Relaxed structures from a DFT study of interstitial Se inside the layer in free-standing monolayer WSe2 (2H) under 2% biaxial tension

They can include metastable forms and reference structures, such as a clean host or a free molecule. Learned potentials proposed many of the starting structures, and made any amorphous part.

A slab (Se73W36, charge +2), relaxed in r2SCAN+rVV10:
109
Lattice="20.191 0 0 -10.0955 17.4859 0 0 0 19" pbc="T T F"
Se -8.005 16.279 7.464
Se 6.735 1.951 7.843
Se -0.008 2.184 7.84
Se 1.691 4.977 7.826
Se -1.7 5.083 7.762
Se -3.389 7.824 7.848
Se 0.008 7.848 7.85
Se 6.739 7.766 7.846
Se -5.037 10.677 7.847
Se -1.682 10.699 7.845
Se 1.671 10.692 7.84
Se 5.033 10.661 7.85
Se 11.774 10.677 7.842
Se 6.63 13.533 7.826
Se -3.325 13.576 7.834
Se -0.012 13.592 7.846
Se 3.303 13.554 7.849
Se 4.843 16.417 7.761
Se 8.2 16.401 7.838
Se -1.67 16.51 7.848
Se 1.625 16.509 7.849
Se 3.322 1.939 7.903
Se 13.476 1.944 7.858
Se 16.944 1.874 7.922
Se 10.095 1.953 7.853
Se 15.15 4.843 7.858
Se 5.054 4.854 7.863
Se 8.416 4.86 7.854
Se 11.782 4.855 7.855
Se 3.379 7.796 7.85
Se 10.095 7.767 7.853
Se 13.452 7.766 7.853
Se 8.418 10.682 7.862
Se -6.652 13.53 7.862
Se 10.078 13.639 7.901
Se -4.948 16.481 7.863
W 6.78 0.019 9.499
W 10.076 0.007 9.498
W 18.858 0.769 9.499
W 5.06 2.899 9.499
W 8.41 2.918 9.498
W 11.785 2.911 9.497
W 15.172 2.898 9.497
W 1.703 3.104 9.499
W -1.646 3.331 9.498
W 6.737 5.835 9.498
W 10.099 5.826 9.498
W 13.467 5.824 9.497
W -3.377 5.891 9.497
W -0.007 5.921 9.498
W 3.371 5.864 9.499
W 5.062 8.734 9.498
W 8.411 8.734 9.498
W 11.773 8.744 9.498
W -1.693 8.779 9.498
W 1.695 8.779 9.498
W 15.128 8.756 9.497
W 3.34 11.628 9.498
W 6.702 11.634 9.498
W 13.468 11.604 9.498
W -3.355 11.658 9.498
W -0.003 11.659 9.498
W 10.115 11.654 9.498
W -4.969 14.526 9.499
W 4.963 14.532 9.498
W 8.259 14.46 9.498
W -8.269 14.599 9.499
W -1.679 14.562 9.498
W 1.646 14.562 9.498
Se -9.192 16.963 9.5
W 6.386 17.245 9.498
W -6.684 17.347 9.5
W 3.304 17.464 9.497
Se 3.322 1.939 11.097
Se 13.476 1.944 11.136
Se 16.943 1.875 11.073
Se 10.096 1.953 11.143
Se 15.15 4.843 11.136
Se 5.054 4.855 11.135
Se 8.417 4.86 11.143
Se 11.782 4.855 11.14
Se -3.389 7.823 11.146
Se 0.008 7.848 11.146
Se 3.379 7.797 11.146
Se 10.095 7.767 11.142
Se 13.452 7.766 11.142
Se -5.037 10.676 11.148
Se 5.033 10.661 11.146
Se 8.418 10.682 11.134
Se -6.652 13.529 11.135
Se 3.303 13.554 11.146
Se 10.077 13.639 11.096
Se -4.947 16.481 11.136
Se -1.669 16.509 11.149
Se 1.625 16.509 11.147
Se 6.736 1.951 11.155
Se -0.009 2.185 11.159
Se 1.69 4.978 11.172
Se -1.701 5.083 11.234
Se 6.739 7.766 11.15
Se -1.682 10.699 11.15
Se 1.671 10.692 11.155
Se 11.774 10.677 11.154
Se 6.63 13.533 11.17
Se -3.324 13.576 11.163
Se -0.012 13.592 11.15
Se 4.842 16.417 11.234
Se 8.198 16.401 11.159
Se -8.004 16.278 11.536

A slab (Se73W36), relaxed in r2SCAN+rVV10:
109
Lattice="20.191 0 0 -10.0955 17.4859 0 0 0 19" pbc="T T F"
Se -7.973 16.262 7.449
Se -0.005 2.201 7.847
Se 1.691 4.982 7.832
Se -1.699 5.098 7.772
Se -3.383 7.832 7.849
Se 3.375 7.803 7.849
Se 0.011 7.858 7.848
Se -5.03 10.674 7.845
Se -1.68 10.702 7.846
Se 1.667 10.696 7.841
Se 5.026 10.663 7.849
Se 3.297 13.549 7.848
Se 6.627 13.533 7.832
Se -3.316 13.573 7.837
Se -0.011 13.591 7.846
Se 4.832 16.41 7.772
Se 8.187 16.392 7.847
Se -1.662 16.507 7.845
Se 1.622 16.501 7.849
Se 3.327 1.903 7.903
Se 13.484 1.938 7.862
Se 16.95 1.872 7.927
Se 6.731 1.951 7.855
Se 10.1 1.951 7.856
Se 15.161 4.842 7.862
Se 5.042 4.856 7.866
Se 8.416 4.859 7.857
Se 11.787 4.854 7.861
Se 6.737 7.769 7.855
Se 10.096 7.77 7.857
Se 13.457 7.766 7.856
Se 8.413 10.694 7.866
Se 11.772 10.684 7.855
Se -6.635 13.523 7.863
Se 10.112 13.655 7.903
Se -4.932 16.473 7.862
W 6.793 0.004 9.499
W 10.078 0.002 9.499
W 18.868 0.765 9.498
W 5.044 2.901 9.499
W 8.417 2.918 9.499
W 11.791 2.907 9.498
W 15.187 2.89 9.498
W 1.704 3.099 9.499
W -1.643 3.325 9.498
W 6.733 5.83 9.499
W 10.1 5.827 9.499
W 13.475 5.823 9.498
W -3.372 5.91 9.498
W -0.009 5.945 9.498
W 3.365 5.882 9.499
W 5.052 8.742 9.499
W 8.415 8.742 9.499
W 11.778 8.74 9.499
W -5.057 8.759 9.499
W -1.685 8.787 9.499
W 1.695 8.786 9.499
W -6.701 11.604 9.499
W 3.335 11.627 9.499
W 6.685 11.633 9.499
W -3.35 11.653 9.499
W -0.005 11.662 9.499
W 10.106 11.67 9.499
W -4.957 14.521 9.499
W 4.944 14.523 9.499
W 8.265 14.463 9.499
W -8.244 14.592 9.5
W -1.67 14.563 9.499
W 1.644 14.554 9.499
Se -9.188 16.962 9.498
W 6.396 17.248 9.498
W -6.663 17.332 9.5
W 3.292 17.454 9.498
Se 3.327 1.904 11.095
Se 13.484 1.938 11.134
Se 16.951 1.872 11.069
Se 6.731 1.951 11.142
Se 10.1 1.951 11.141
Se -0.005 2.2 11.149
Se 15.161 4.842 11.134
Se 5.042 4.856 11.131
Se 8.416 4.859 11.14
Se 11.787 4.853 11.136
Se -3.383 7.832 11.148
Se 3.375 7.803 11.148
Se 6.737 7.769 11.142
Se 10.096 7.77 11.14
Se 13.457 7.766 11.141
Se 0.011 7.858 11.149
Se 5.026 10.663 11.148
Se 8.412 10.694 11.131
Se 11.772 10.684 11.142
Se -6.634 13.522 11.136
Se 3.297 13.55 11.149
Se 10.111 13.655 11.095
Se 8.188 16.392 11.15
Se -4.931 16.472 11.136
Se 1.622 16.501 11.148
Se 1.69 4.982 11.165
Se -1.699 5.098 11.224
Se -5.029 10.674 11.153
Se -1.679 10.702 11.151
Se 1.667 10.696 11.156
Se 6.627 13.533 11.165
Se -3.315 13.573 11.161
Se -0.011 13.591 11.151
Se 4.832 16.41 11.225
Se -1.662 16.507 11.153
Se -7.971 16.261 11.551

A slab (Se73W36, net moment 2 μB), relaxed in r2SCAN+rVV10:
109
Lattice="20.191 0 0 -10.0955 17.4859 0 0 0 19" pbc="T T F"
Se -7.963 16.255 7.449
Se 1.689 5.006 7.813
Se -1.694 5.088 7.775
Se -1.68 10.699 7.848
Se 1.666 10.695 7.846
Se 6.605 13.52 7.813
Se -3.309 13.568 7.837
Se -0.01 13.591 7.848
Se 4.842 16.408 7.775
Se 3.321 1.901 7.923
Se 13.484 1.938 7.866
Se 16.953 1.869 7.932
Se 6.729 1.954 7.854
Se 10.099 1.952 7.859
Se 0.006 2.186 7.854
Se 15.159 4.84 7.867
Se 5.04 4.86 7.866
Se 8.414 4.86 7.861
Se 11.785 4.853 7.863
Se -3.384 7.824 7.854
Se 3.374 7.806 7.853
Se 6.734 7.769 7.857
Se 10.094 7.77 7.862
Se 13.455 7.763 7.859
Se 0.006 7.859 7.851
Se -5.031 10.669 7.851
Se 5.022 10.661 7.853
Se 8.407 10.691 7.866
Se 11.768 10.682 7.854
Se -6.625 13.516 7.862
Se 3.292 13.55 7.851
Se 10.11 13.66 7.923
Se 8.204 16.388 7.854
Se -4.922 16.466 7.861
Se -1.659 16.508 7.851
Se 1.628 16.504 7.854
W 6.791 0.009 9.501
W 10.083 0.005 9.502
W 18.881 0.756 9.5
W 5.051 2.909 9.501
W 8.414 2.916 9.502
W 11.79 2.908 9.502
W 15.184 2.891 9.502
W 1.71 3.16 9.501
W -1.633 3.32 9.501
W 6.729 5.832 9.502
W 10.099 5.826 9.502
W 13.472 5.821 9.502
W -3.37 5.898 9.502
W -0.007 5.946 9.502
W 3.362 5.884 9.502
W 5.049 8.742 9.502
W 8.41 8.743 9.502
W 11.777 8.741 9.502
W -1.689 8.786 9.502
W 1.691 8.784 9.502
W 15.133 8.751 9.502
W 3.333 11.629 9.502
W 6.681 11.632 9.502
W 13.483 11.6 9.501
W -3.348 11.651 9.501
W -0.007 11.661 9.502
W 10.102 11.657 9.501
W 8.214 14.426 9.501
W -4.948 14.514 9.501
W 4.942 14.518 9.502
W -8.22 14.597 9.501
W -1.669 14.559 9.501
W 1.642 14.556 9.502
Se -9.175 16.954 9.497
W 6.403 17.24 9.501
W -6.656 17.307 9.501
W 3.302 17.455 9.502
Se 3.321 1.901 11.079
Se 13.484 1.938 11.137
Se 16.954 1.869 11.071
Se 6.729 1.953 11.148
Se 10.099 1.952 11.145
Se 0.006 2.184 11.147
Se 15.16 4.84 11.137
Se 5.04 4.859 11.137
Se 8.413 4.859 11.142
Se 11.785 4.853 11.141
Se -3.384 7.824 11.15
Se 6.734 7.769 11.146
Se 10.094 7.77 11.142
Se 13.455 7.764 11.145
Se 8.407 10.691 11.137
Se 11.768 10.682 11.148
Se -6.625 13.516 11.14
Se 10.11 13.66 11.079
Se 8.207 16.388 11.147
Se -4.922 16.465 11.141
Se 1.628 16.504 11.15
Se 1.689 5.005 11.19
Se -1.693 5.088 11.228
Se 3.374 7.806 11.151
Se 0.006 7.859 11.152
Se -5.031 10.669 11.151
Se -1.68 10.7 11.155
Se 1.666 10.695 11.158
Se 5.022 10.661 11.151
Se 6.605 13.52 11.19
Se -3.31 13.568 11.166
Se -0.011 13.591 11.155
Se 3.292 13.551 11.152
Se 4.843 16.409 11.229
Se -1.66 16.508 11.152
Se -7.964 16.256 11.551

A slab (Se73W36, charge +1, net moment 1 μB), relaxed in r2SCAN+rVV10:
109
Lattice="20.191 0 0 -10.0955 17.4859 0 0 0 19" pbc="T T F"
Se -7.987 16.269 7.453
Se 6.733 1.951 7.849
Se -0.009 2.192 7.843
Se 1.69 4.98 7.829
Se -1.699 5.091 7.769
Se 0.009 7.854 7.849
Se -5.033 10.674 7.848
Se -1.68 10.7 7.847
Se 1.67 10.694 7.843
Se 11.773 10.68 7.849
Se 6.627 13.533 7.83
Se -3.318 13.573 7.835
Se -0.011 13.592 7.847
Se 3.299 13.551 7.849
Se 4.837 16.412 7.769
Se 8.192 16.398 7.843
Se -1.665 16.508 7.848
Se 3.324 1.918 7.904
Se 13.479 1.941 7.862
Se 16.944 1.875 7.926
Se 10.097 1.952 7.856
Se 15.154 4.843 7.862
Se 5.048 4.854 7.865
Se 8.416 4.86 7.857
Se 11.784 4.854 7.859
Se -3.386 7.827 7.851
Se 3.378 7.799 7.851
Se 6.738 7.767 7.852
Se 10.095 7.768 7.857
Se 13.454 7.766 7.856
Se 5.03 10.662 7.851
Se 8.416 10.688 7.865
Se -6.64 13.525 7.863
Se 10.097 13.649 7.904
Se -4.938 16.475 7.863
Se 1.624 16.505 7.851
W 6.786 0.011 9.499
W 10.077 0.004 9.5
W 18.863 0.766 9.499
W 5.053 2.9 9.499
W 8.413 2.918 9.499
W 11.787 2.909 9.5
W 15.177 2.895 9.499
W 1.703 3.103 9.499
W -1.643 3.327 9.499
W 6.735 5.832 9.5
W 10.099 5.827 9.5
W 13.47 5.824 9.5
W -3.375 5.9 9.499
W -0.009 5.936 9.499
W 3.369 5.871 9.5
W 5.057 8.738 9.5
W 8.413 8.738 9.5
W 11.775 8.742 9.5
W -1.689 8.783 9.5
W 1.695 8.781 9.5
W 15.131 8.757 9.5
W 3.338 11.628 9.5
W 6.695 11.633 9.5
W 13.479 11.604 9.499
W -3.352 11.655 9.499
W -0.004 11.66 9.5
W 10.111 11.661 9.499
W -4.961 14.522 9.499
W 4.95 14.526 9.5
W 8.26 14.46 9.499
W -8.252 14.599 9.5
W -1.674 14.562 9.499
W 1.645 14.557 9.5
Se -9.188 16.961 9.498
W 6.392 17.246 9.499
W -6.674 17.333 9.5
W 3.298 17.46 9.5
Se 3.324 1.918 11.095
Se 13.479 1.941 11.137
Se 16.945 1.875 11.072
Se 6.733 1.951 11.149
Se 10.097 1.952 11.143
Se 15.155 4.843 11.137
Se 5.048 4.854 11.134
Se 8.416 4.86 11.143
Se 11.784 4.854 11.14
Se -3.386 7.827 11.148
Se 3.378 7.799 11.148
Se 6.738 7.767 11.147
Se 10.095 7.768 11.143
Se 13.454 7.766 11.143
Se 0.009 7.854 11.15
Se 5.031 10.662 11.148
Se 8.416 10.688 11.134
Se 11.773 10.68 11.15
Se -6.64 13.525 11.136
Se 3.299 13.551 11.15
Se 10.096 13.649 11.095
Se -4.938 16.475 11.136
Se 1.624 16.505 11.149
Se -0.008 2.191 11.155
Se 1.69 4.98 11.17
Se -1.699 5.09 11.23
Se -5.033 10.674 11.151
Se -1.681 10.7 11.152
Se 1.67 10.693 11.157
Se 6.628 13.533 11.169
Se -3.318 13.573 11.163
Se -0.011 13.592 11.152
Se 4.838 16.413 11.23
Se 8.193 16.398 11.155
Se -1.665 16.508 11.151
Se -7.985 16.268 11.547

A slab (Se73W36, charge +2), relaxed in HSE06:
109
Lattice="20.1177 0 0 -10.0589 17.4225 0 0 0 19" pbc="T T F"
Se -7.968 16.214 7.482
Se 6.718 1.94 7.845
Se -0.004 2.184 7.848
Se 1.689 4.963 7.827
Se -1.688 5.071 7.766
Se 6.719 7.735 7.85
Se 11.737 10.634 7.845
Se -1.672 10.659 7.848
Se 1.668 10.651 7.843
Se -3.306 13.523 7.835
Se -0.009 13.54 7.849
Se 6.605 13.478 7.828
Se 4.823 16.349 7.767
Se 8.165 16.334 7.848
Se 3.317 1.935 7.905
Se 10.063 1.942 7.857
Se 13.431 1.933 7.863
Se 16.895 1.86 7.929
Se 5.041 4.835 7.868
Se 8.391 4.84 7.857
Se 11.744 4.834 7.858
Se 15.1 4.824 7.862
Se 10.063 7.735 7.857
Se 13.408 7.736 7.857
Se -3.372 7.796 7.851
Se 0.013 7.822 7.851
Se 3.371 7.767 7.853
Se -5.014 10.636 7.851
Se 5.018 10.619 7.853
Se 8.392 10.639 7.867
Se -6.621 13.479 7.866
Se 3.291 13.5 7.852
Se 10.042 13.582 7.904
Se -4.925 16.416 7.865
Se -1.66 16.446 7.851
Se 1.621 16.444 7.851
W 6.759 0.016 9.498
W 10.043 0.002 9.498
W 18.793 0.765 9.498
W 5.049 2.885 9.499
W 8.384 2.904 9.498
W 11.748 2.897 9.498
W 15.122 2.884 9.497
W 1.706 3.098 9.498
W -1.636 3.321 9.498
W 3.361 5.843 9.499
W 6.718 5.811 9.499
W 10.068 5.802 9.498
W 13.423 5.8 9.497
W -3.36 5.873 9.497
W -0.001 5.905 9.498
W -1.682 8.747 9.498
W 1.693 8.746 9.498
W 5.048 8.7 9.499
W 8.384 8.698 9.499
W 11.735 8.709 9.498
W 15.078 8.723 9.498
W -3.338 11.614 9.498
W 0 11.614 9.498
W 3.33 11.583 9.498
W 6.679 11.59 9.499
W 10.085 11.607 9.499
W 13.424 11.56 9.498
W 8.23 14.396 9.499
W -8.238 14.537 9.499
W -4.944 14.469 9.499
W -1.669 14.505 9.498
W 1.642 14.505 9.498
W 4.944 14.47 9.498
Se -9.147 16.897 9.5
W 6.365 17.178 9.498
W -6.65 17.286 9.499
W 3.292 17.396 9.498
Se 3.316 1.935 11.093
Se 10.064 1.942 11.139
Se 13.432 1.933 11.132
Se 16.895 1.861 11.066
Se -0.005 2.185 11.149
Se 5.041 4.835 11.13
Se 8.391 4.84 11.14
Se 11.745 4.834 11.137
Se 15.1 4.824 11.132
Se 6.719 7.735 11.148
Se 10.063 7.735 11.139
Se 13.408 7.735 11.139
Se -3.372 7.796 11.144
Se 0.012 7.822 11.145
Se 3.371 7.767 11.144
Se -5.014 10.636 11.145
Se 5.017 10.619 11.144
Se 8.392 10.639 11.13
Se -1.672 10.659 11.147
Se -6.62 13.478 11.132
Se -0.009 13.54 11.148
Se 3.291 13.5 11.145
Se 10.041 13.582 11.094
Se 8.165 16.334 11.149
Se -4.924 16.416 11.132
Se -1.66 16.446 11.145
Se 1.621 16.444 11.145
Se 6.718 1.94 11.152
Se 1.688 4.963 11.169
Se -1.689 5.071 11.229
Se 11.738 10.633 11.152
Se 1.668 10.652 11.153
Se -3.306 13.523 11.161
Se 6.605 13.478 11.169
Se 4.823 16.349 11.229
Se -7.965 16.213 11.518

A slab (Se73W36, charge +1, net moment 1 μB), relaxed in HSE06:
109
Lattice="20.1177 0 0 -10.0589 17.4225 0 0 0 19" pbc="T T F"
Se -7.953 16.187 7.471
Se 1.684 4.976 7.827
Se -1.689 5.086 7.779
Se 1.669 10.659 7.848
Se -3.299 13.519 7.84
Se 6.609 13.48 7.836
Se 4.825 16.349 7.775
Se 3.311 1.895 7.918
Se 6.707 1.94 7.856
Se 10.062 1.941 7.861
Se 13.434 1.932 7.869
Se 16.897 1.863 7.935
Se -0.012 2.195 7.855
Se 5.026 4.833 7.87
Se 8.386 4.836 7.863
Se 11.743 4.832 7.864
Se 15.103 4.824 7.869
Se 6.714 7.733 7.857
Se 10.061 7.732 7.861
Se 13.409 7.734 7.863
Se -3.37 7.803 7.856
Se 0.013 7.835 7.853
Se 3.369 7.775 7.857
Se -5.011 10.634 7.852
Se 5.017 10.623 7.855
Se 8.39 10.639 7.872
Se 11.738 10.631 7.852
Se -1.669 10.664 7.853
Se -6.614 13.472 7.873
Se -0.005 13.543 7.852
Se 3.292 13.502 7.854
Se 10.05 13.58 7.904
Se 8.167 16.33 7.855
Se -4.909 16.401 7.862
Se -1.655 16.446 7.855
Se 1.623 16.444 7.856
W 6.761 0.004 9.502
W 10.046 0.002 9.502
W 18.803 0.766 9.501
W 5.034 2.887 9.501
W 8.384 2.901 9.501
W 11.747 2.895 9.502
W 15.128 2.883 9.502
W 1.697 3.115 9.501
W -1.636 3.321 9.502
W 6.708 5.805 9.501
W 10.065 5.8 9.501
W 13.424 5.797 9.502
W -3.363 5.886 9.502
W -0.006 5.931 9.502
W 3.357 5.855 9.501
W -5.038 8.726 9.502
W 5.044 8.708 9.501
W 8.385 8.696 9.501
W 11.733 8.704 9.501
W -1.678 8.756 9.502
W 1.692 8.755 9.502
W -3.336 11.612 9.502
W 0.002 11.621 9.502
W 3.332 11.587 9.502
W 6.676 11.588 9.501
W 10.083 11.609 9.501
W 13.433 11.554 9.502
W 8.243 14.396 9.501
W -8.237 14.535 9.501
W -4.933 14.464 9.502
W -1.663 14.505 9.502
W 1.645 14.505 9.502
W 4.939 14.47 9.502
Se -9.137 16.901 9.499
W -6.631 17.249 9.501
W 6.376 17.181 9.502
W 3.291 17.394 9.502
Se 3.311 1.894 11.084
Se 6.707 1.94 11.147
Se 10.062 1.941 11.142
Se 13.434 1.932 11.135
Se 16.897 1.863 11.068
Se -0.011 2.194 11.147
Se 5.026 4.833 11.133
Se 8.385 4.836 11.14
Se 11.743 4.832 11.139
Se 15.103 4.824 11.136
Se 6.714 7.733 11.145
Se 10.06 7.732 11.142
Se 13.409 7.734 11.14
Se -3.37 7.804 11.149
Se 3.369 7.774 11.146
Se 5.017 10.623 11.147
Se 8.39 10.639 11.131
Se -6.615 13.473 11.13
Se 3.292 13.502 11.149
Se 10.05 13.581 11.098
Se 8.168 16.33 11.148
Se -4.91 16.402 11.141
Se -1.655 16.446 11.149
Se 1.623 16.444 11.148
Se 1.685 4.975 11.175
Se -1.689 5.086 11.225
Se 0.013 7.835 11.151
Se -5.011 10.634 11.151
Se 11.737 10.632 11.151
Se -1.669 10.664 11.151
Se 1.669 10.658 11.156
Se -3.3 13.52 11.165
Se -0.005 13.543 11.152
Se 6.609 13.48 11.167
Se 4.825 16.349 11.228
Se -7.955 16.189 11.529

A slab (Se73W36), relaxed in HSE06:
109
Lattice="20.1177 0 0 -10.0589 17.4225 0 0 0 19" pbc="T T F"
Se -7.931 16.194 7.468
Se 1.687 4.964 7.837
Se -1.69 5.086 7.779
Se -5.008 10.632 7.849
Se 1.664 10.654 7.845
Se -3.297 13.518 7.84
Se 6.603 13.479 7.837
Se 4.809 16.343 7.779
Se -1.653 16.443 7.85
Se 3.318 1.895 7.909
Se 6.71 1.94 7.859
Se 10.066 1.94 7.862
Se 13.436 1.927 7.868
Se 16.897 1.859 7.935
Se -0.006 2.2 7.856
Se 5.027 4.834 7.871
Se 8.389 4.839 7.862
Se 11.747 4.833 7.865
Se 15.108 4.822 7.868
Se 6.716 7.737 7.86
Se 10.062 7.738 7.862
Se 13.411 7.735 7.862
Se -3.368 7.805 7.853
Se 0.014 7.83 7.852
Se 3.365 7.773 7.854
Se 5.01 10.621 7.854
Se 11.734 10.641 7.859
Se -1.67 10.661 7.85
Se 8.385 10.651 7.871
Se -6.602 13.469 7.866
Se -0.008 13.538 7.85
Se 3.285 13.495 7.852
Se 10.076 13.6 7.909
Se 8.151 16.327 7.856
Se -4.907 16.405 7.866
Se 1.616 16.436 7.853
W 6.771 -0.001 9.5
W 18.802 0.76 9.499
W 5.03 2.886 9.5
W 8.389 2.904 9.5
W 11.751 2.894 9.5
W 15.134 2.877 9.5
W 1.699 3.086 9.5
W -1.638 3.313 9.499
W 6.712 5.805 9.5
W 10.067 5.803 9.5
W 13.428 5.799 9.5
W -3.36 5.892 9.5
W -0.005 5.927 9.5
W 3.356 5.858 9.5
W -5.035 8.726 9.5
W 5.036 8.707 9.5
W 8.387 8.706 9.5
W 11.738 8.705 9.5
W -1.676 8.754 9.5
W 1.691 8.752 9.5
W -6.673 11.559 9.5
W -3.334 11.608 9.5
W -0.002 11.616 9.5
W 3.324 11.582 9.5
W 6.663 11.586 9.5
W 10.075 11.623 9.5
W 8.236 14.407 9.5
W -8.209 14.528 9.501
W -4.931 14.462 9.5
W -1.661 14.505 9.5
W 1.639 14.497 9.5
W 4.923 14.463 9.5
Se -9.143 16.894 9.497
W 6.371 17.183 9.499
W -6.627 17.267 9.501
W -0.016 17.419 9.5
W 3.277 17.386 9.5
Se 3.318 1.896 11.091
Se 6.711 1.94 11.141
Se 10.066 1.94 11.138
Se 13.437 1.927 11.131
Se 16.897 1.859 11.063
Se -0.005 2.2 11.142
Se 5.027 4.834 11.129
Se 8.389 4.839 11.138
Se 11.747 4.833 11.135
Se 15.108 4.822 11.131
Se 6.716 7.737 11.14
Se 10.063 7.738 11.138
Se 13.411 7.735 11.138
Se -3.368 7.804 11.147
Se 0.014 7.83 11.148
Se 3.365 7.773 11.146
Se 5.01 10.621 11.146
Se 11.734 10.64 11.141
Se -1.67 10.66 11.15
Se 8.385 10.651 11.129
Se -6.602 13.469 11.134
Se -0.008 13.538 11.15
Se 3.285 13.495 11.148
Se 10.076 13.6 11.091
Se 8.152 16.327 11.142
Se -4.907 16.405 11.135
Se 1.616 16.436 11.147
Se 1.687 4.964 11.162
Se -1.69 5.086 11.22
Se -5.008 10.632 11.151
Se 1.664 10.654 11.154
Se -3.297 13.518 11.161
Se 6.603 13.479 11.162
Se 4.81 16.343 11.22
Se -1.653 16.443 11.151
Se -7.932 16.194 11.532

A slab (Se73W36, net moment 2 μB), relaxed in HSE06:
109
Lattice="20.1177 0 0 -10.0589 17.4225 0 0 0 19" pbc="T T F"
Se -7.92 16.187 7.466
Se 1.687 4.993 7.813
Se -1.683 5.075 7.778
Se 1.663 10.655 7.847
Se -3.288 13.514 7.837
Se 6.578 13.465 7.813
Se 4.822 16.342 7.779
Se 3.313 1.891 7.929
Se 6.71 1.944 7.856
Se 10.066 1.942 7.862
Se 13.438 1.928 7.869
Se 16.904 1.855 7.937
Se 0.008 2.184 7.862
Se 5.027 4.84 7.87
Se 8.387 4.84 7.864
Se 11.746 4.834 7.865
Se 15.108 4.82 7.869
Se 6.714 7.739 7.859
Se 10.061 7.739 7.864
Se 13.41 7.734 7.862
Se -3.367 7.796 7.855
Se 0.01 7.834 7.852
Se 3.366 7.778 7.855
Se -5.008 10.628 7.854
Se 5.006 10.619 7.855
Se 8.381 10.65 7.87
Se 11.731 10.639 7.856
Se -1.669 10.659 7.85
Se -6.589 13.463 7.863
Se -0.007 13.538 7.85
Se 3.28 13.497 7.852
Se 10.078 13.608 7.929
Se 8.171 16.323 7.862
Se -4.895 16.397 7.863
Se -1.649 16.446 7.854
Se 1.623 16.441 7.855
W 6.771 0.006 9.501
W 10.05 0.001 9.501
W 18.817 0.75 9.499
W 5.04 2.895 9.501
W 8.388 2.904 9.501
W 11.751 2.896 9.5
W 15.133 2.878 9.5
W 1.71 3.156 9.5
W -1.624 3.31 9.5
W 6.709 5.809 9.501
W 10.067 5.803 9.501
W 13.427 5.798 9.5
W -3.357 5.879 9.5
W -0.003 5.932 9.5
W 3.355 5.864 9.501
W -5.035 8.718 9.5
W 5.035 8.708 9.501
W 8.383 8.707 9.501
W 11.738 8.707 9.501
W -1.679 8.753 9.5
W 1.688 8.752 9.501
W -3.329 11.607 9.501
W -0.002 11.616 9.501
W 3.323 11.585 9.501
W 6.658 11.585 9.501
W 10.072 11.61 9.501
W 13.439 11.556 9.501
W 8.18 14.364 9.5
W -8.18 14.534 9.5
W -4.917 14.454 9.501
W -1.658 14.503 9.501
W 1.639 14.5 9.501
W 4.92 14.46 9.501
Se -9.127 16.884 9.497
W -6.618 17.24 9.5
W 6.38 17.174 9.5
W 3.289 17.39 9.5
Se 3.313 1.891 11.072
Se 6.71 1.944 11.145
Se 10.067 1.942 11.139
Se 13.438 1.929 11.131
Se 16.904 1.856 11.063
Se 0.008 2.183 11.137
Se 5.026 4.84 11.131
Se 8.387 4.84 11.138
Se 11.746 4.833 11.136
Se 15.108 4.82 11.131
Se 6.714 7.739 11.143
Se 10.061 7.739 11.138
Se 13.41 7.733 11.139
Se -3.367 7.796 11.146
Se 0.01 7.833 11.149
Se 3.366 7.778 11.146
Se -5.008 10.628 11.147
Se 5.006 10.619 11.147
Se 8.381 10.65 11.131
Se 11.731 10.639 11.145
Se -6.589 13.463 11.138
Se 3.28 13.497 11.15
Se 10.078 13.608 11.072
Se 8.172 16.324 11.137
Se -4.895 16.397 11.138
Se -1.649 16.446 11.147
Se 1.623 16.441 11.146
Se 1.687 4.993 11.188
Se -1.683 5.075 11.221
Se -1.669 10.659 11.151
Se 1.663 10.655 11.154
Se -3.288 13.514 11.164
Se -0.007 13.538 11.151
Se 6.578 13.465 11.188
Se 4.822 16.343 11.222
Se -7.92 16.188 11.534
